Relaxed structures from a DFT study of a Si dangling bond (backed by one Ge, one O and one Si) near the interface of HfO2/SiO2 on Si0.5Ge0.5(001) strained to Si

They can include metastable forms and reference structures, such as a clean host or a free molecule. Learned potentials proposed many of the starting structures, and made any amorphous part.

A reaction's end (FGe40H3Hf33O130Si82), relaxed in HSE06:
289
Lattice="10.8885 0 0 0 10.8885 0 1.0953 -0.3708 38.3968" pbc="T T T"
O 2.849 2.727 0.028
O 8.314 8.11 0.076
Si 4.031 3.84 0.175
Si 1.968 7.046 0.246
Si 9.461 9.255 0.152
Si 4.03 9.429 0.238
Si 1.598 1.72 0.281
Si 7.478 1.794 0.444
Si 7.211 6.957 0.355
Si 9.105 3.6 0.455
Si 0.201 8.092 1.447
Si 2.831 0.08 1.509
Ge 5.596 8.213 1.537
Si 8.473 0.027 1.576
Si 5.64 2.734 1.557
Si 3.021 5.475 1.577
Ge 0.067 2.78 1.68
Si 8.302 5.399 1.69
Si 4.249 1.367 2.921
Si 9.758 6.776 2.941
Ge 1.536 9.502 2.892
Ge 7.01 9.589 2.948
Ge 1.546 4.185 2.979
Ge 4.312 6.825 3.033
Ge 9.746 1.303 3.114
Ge 6.923 4.077 3.073
Si 5.578 0.011 4.348
Si 2.909 2.733 4.306
Si 8.381 8.156 4.295
Si 8.355 2.723 4.421
Si 0.164 5.476 4.41
Si 2.919 8.211 4.359
Ge 5.628 5.472 4.504
Ge 0.253 10.824 4.458
Ge 6.974 1.345 5.761
Ge 1.61 1.399 5.807
Ge 4.18 4.078 5.803
Si 9.718 4.086 5.791
Ge 1.566 6.833 5.758
Ge 7.064 6.865 5.828
Si 4.268 9.54 5.777
Ge 9.668 9.489 5.793
Si 2.951 0.009 7.192
Si 8.35 0.015 7.172
Ge 5.611 2.725 7.183
Si 11.053 2.723 7.185
Si 8.394 5.439 7.196
Si 2.895 5.493 7.195
Si 5.611 8.189 7.189
Ge 11.069 8.15 7.212
Ge 4.265 1.372 8.635
Si 9.693 1.357 8.562
Ge 1.551 4.103 8.57
Ge 6.996 4.104 8.597
Si 4.269 6.809 8.578
Ge 9.695 6.796 8.649
Ge 7.017 9.535 8.582
Ge 1.565 9.55 8.598
Ge 5.676 0.018 10.037
Si 11 -0.022 9.952
Si 8.341 2.69 9.964
Si 2.945 2.806 9.991
Si 5.593 5.448 9.98
Si 2.948 8.17 9.971
Si 8.356 8.197 10.029
Ge 11.082 5.43 10.056
Ge 1.547 1.359 11.223
Si 4.304 4.115 11.438
Ge 9.622 4.06 11.401
Ge 6.963 6.806 11.375
Ge 1.593 6.851 11.421
Ge 4.3 9.51 11.412
Si 9.685 9.545 11.434
Ge 7.036 1.387 11.498
Si 2.923 0.084 12.642
Ge 11.04 2.619 12.689
Si 2.987 5.511 12.809
Si 8.291 5.464 12.796
Si 11.053 8.192 12.786
Si 8.34 -0.054 12.911
Si 5.621 2.745 12.871
Ge 5.668 8.162 12.909
Ge 1.571 4.048 13.978
Ge 1.615 9.602 14.033
Si 4.244 1.31 14.15
Si 9.667 6.837 14.13
Ge 9.745 1.283 14.258
Ge 6.966 4.126 14.301
Ge 4.207 6.873 14.383
Ge 7.033 9.516 14.469
Si 10.893 5.218 15.243
Si 2.639 2.501 15.37
Si 0.547 0.184 15.514
Si 8.711 2.995 15.481
Si 3.265 8.788 15.526
Si 5.054 10.433 15.5
Si 5.849 5.768 15.654
Si 8.259 7.831 15.771
O 1.565 1.395 15.904
O 9.837 4.135 15.902
O 7.058 6.778 16.073
F 0.862 5.976 16.361
O 3.079 3.298 16.714
O 8.18 2.248 16.826
H 5.298 0.025 16.89
O 11.218 10.271 16.925
O 2.519 8.707 17.008
O 5.151 5.397 17.07
O 8.961 8.056 17.243
Si 1.307 9.371 17.877
Si 7.888 2.727 18.342
Si 2.606 3.369 18.262
O 6.496 3.546 18.272
O 1.089 3.968 18.393
O 10.039 5.906 18.355
Si 5.329 4.64 18.473
Si 9.822 7.497 18.515
O 11.254 8.243 18.545
O 9.26 3.47 18.816
O 2.686 1.886 18.874
O 3.838 4.192 18.95
Si 10.536 4.49 18.979
O 1.981 10.253 19.051
O 7.505 1.486 19.275
O 5.942 5.576 19.642
Si 2.088 0.767 19.854
O 9.04 7.772 19.942
O 0.589 1.283 20.227
O 6.693 10.08 20.302
Si 7.561 0.549 20.576
O 10.758 4.715 20.551
O 9.154 0.262 20.781
Si 6.403 5.192 21.148
O 2.961 0.613 21.197
Si 10.415 1.04 21.39
O 7.846 4.538 21.413
Si 9.223 7.997 21.541
Hf 6.024 8.804 21.627
O 5.303 4.166 21.783
O 6.401 6.666 21.843
O 10.387 8.948 21.94
O 7.094 1.219 21.96
O 3.279 5.774 22.005
O 10.056 2.42 22.235
Hf 9.739 4.473 22.156
O 4.18 8.243 22.213
O 9.337 6.581 22.384
O 7.88 8.567 22.364
O 2.872 3.166 22.515
Si 3.91 4.384 22.536
O 1.586 7.717 22.484
O 11.068 0.286 22.668
Si 3.046 7.203 22.706
O 5.444 10.268 22.907
Hf 3.16 1.052 23.111
O 11.301 4.818 23.482
Hf 0.724 9.246 23.459
O 2.621 9.973 23.612
Hf 7.607 6.649 23.657
Hf 6.605 0.862 23.852
O 4.916 1.949 23.905
O 1.607 1.832 24.055
O 3.865 4.617 24.189
O 6.498 5.024 24.159
Hf 10.461 1.554 24.284
O 8.43 1.997 24.333
O 8.88 4.88 24.276
O 3.378 7.227 24.377
O 5.909 7.623 24.379
Hf 1.867 3.842 24.51
Hf 4.472 9.208 24.457
O 11.49 7.84 24.992
Hf 10.452 6.044 25.063
O 8.758 7.453 25.114
O 10.665 10.622 25.066
O 6.247 10.169 25.223
Hf 7.525 3.621 25.347
Hf 5.07 5.933 25.323
O 3.738 0.344 25.398
O 11.028 3.077 25.592
O 1.403 5.496 25.789
O 6.6 1.69 25.857
Hf 4.564 2.201 26.039
O 2.739 3.016 26.224
O 5.612 4.02 26.264
Hf 2.184 7.328 26.342
O 3.736 8.787 26.357
O 6.727 6.279 26.661
O 3.782 6.039 26.84
O 9.813 6.006 26.938
O 8.637 9.776 26.853
Hf 6.853 -0.235 27.084
Hf 8.33 7.59 27.114
Hf 10.556 10.436 27.12
O 1.485 0.782 27.187
O 8.013 3.763 27.242
O 1.309 9.13 27.204
Hf 3.048 10.481 27.242
O 9.958 1.464 27.374
Hf 0.965 2.719 27.491
O 4.721 0.907 27.678
O 6.534 8.832 27.891
Hf 6.539 4.926 28.229
O 1.97 6.91 28.398
O 10.003 7.941 28.353
O 7.289 1.148 28.512
O 10.414 3.921 28.532
O 2.27 3.793 28.65
Hf 8.901 2.506 28.71
O 4.937 3.687 28.799
Hf 3.406 5.477 28.822
O 8.053 6.181 28.877
Hf 9.985 5.865 29.078
O 5.246 6.404 29.176
O 2.8 9.725 29.204
O 10.651 10.335 29.2
Hf 0.86 8.517 29.308
Hf 5.625 1.89 29.533
O 0.952 1.875 29.688
O 7.326 3.472 29.74
Hf 5.8 8.34 29.72
O 5.436 10.491 29.978
O 3.761 1.514 30.228
O 11.094 6.942 30.443
Hf 2.387 2.977 30.53
O 9.297 1.876 30.598
O 2.926 5.112 30.705
O 7.409 8.218 30.705
Hf 10.923 0.491 30.912
Hf 3.641 10.373 30.851
O 9.572 4.652 31.085
O 4.445 8.488 31.224
O 0.929 9.362 31.215
O 5.884 2.501 31.576
Hf 7.959 3.243 31.729
O 1.976 0.85 31.929
O 1.096 3.691 31.989
Si 10.615 4.496 32.297
Si 7.746 8.411 32.27
O 3.54 3.392 32.39
O 7.108 4.924 32.422
O 9.204 7.848 32.528
Hf 11.192 7.867 32.474
O 9.91 0.1 32.605
O 2.43 7.218 32.589
O 7.498 9.954 32.649
Si 4.859 2.603 32.844
Hf 2.547 5.191 32.785
O 11.273 5.813 32.943
O 7.844 1.708 32.961
O 3.247 9.844 33.024
O 6.542 7.593 33.087
O 4.28 1.123 33.208
Si 8.443 0.249 33.253
Si 2.774 0.476 33.317
O 4.767 5.957 33.274
Hf 4.091 7.957 33.288
O 9.813 3.578 33.402
Si 6.414 5.944 33.426
O 5.453 3.312 34.185
O 11.214 8.711 34.27
O 1.949 0.778 34.633
O 2.475 5.211 34.744
O 7.219 5.847 34.84
O 8.294 0.066 34.875
Si 10.019 3.425 35.062
O 3.456 7.622 35.145
O 11.539 2.87 35.419
O 8.822 2.5 35.587
O 9.669 4.903 35.594
O 9.296 7.453 35.588
O 3.512 2.523 35.667
Si 5.136 2.784 35.71
Si 10.788 8.131 35.704
O 6.225 1.563 35.832
Si 1.985 1.938 35.773
Si 8.522 6.048 35.799
Si 2.482 6.459 35.765
Si 7.836 1.239 35.883
O 11.866 6.983 36.06
O 5.465 3.77 36.969
O 10.839 9.2 36.957
O 1.903 1.225 37.224
O 2.902 5.888 37.229
O 7.913 5.955 37.3
O 8.153 0.784 37.388
H 5.726 9.609 37.392
H 10.664 3.644 37.516
O 3.998 7.947 38.229
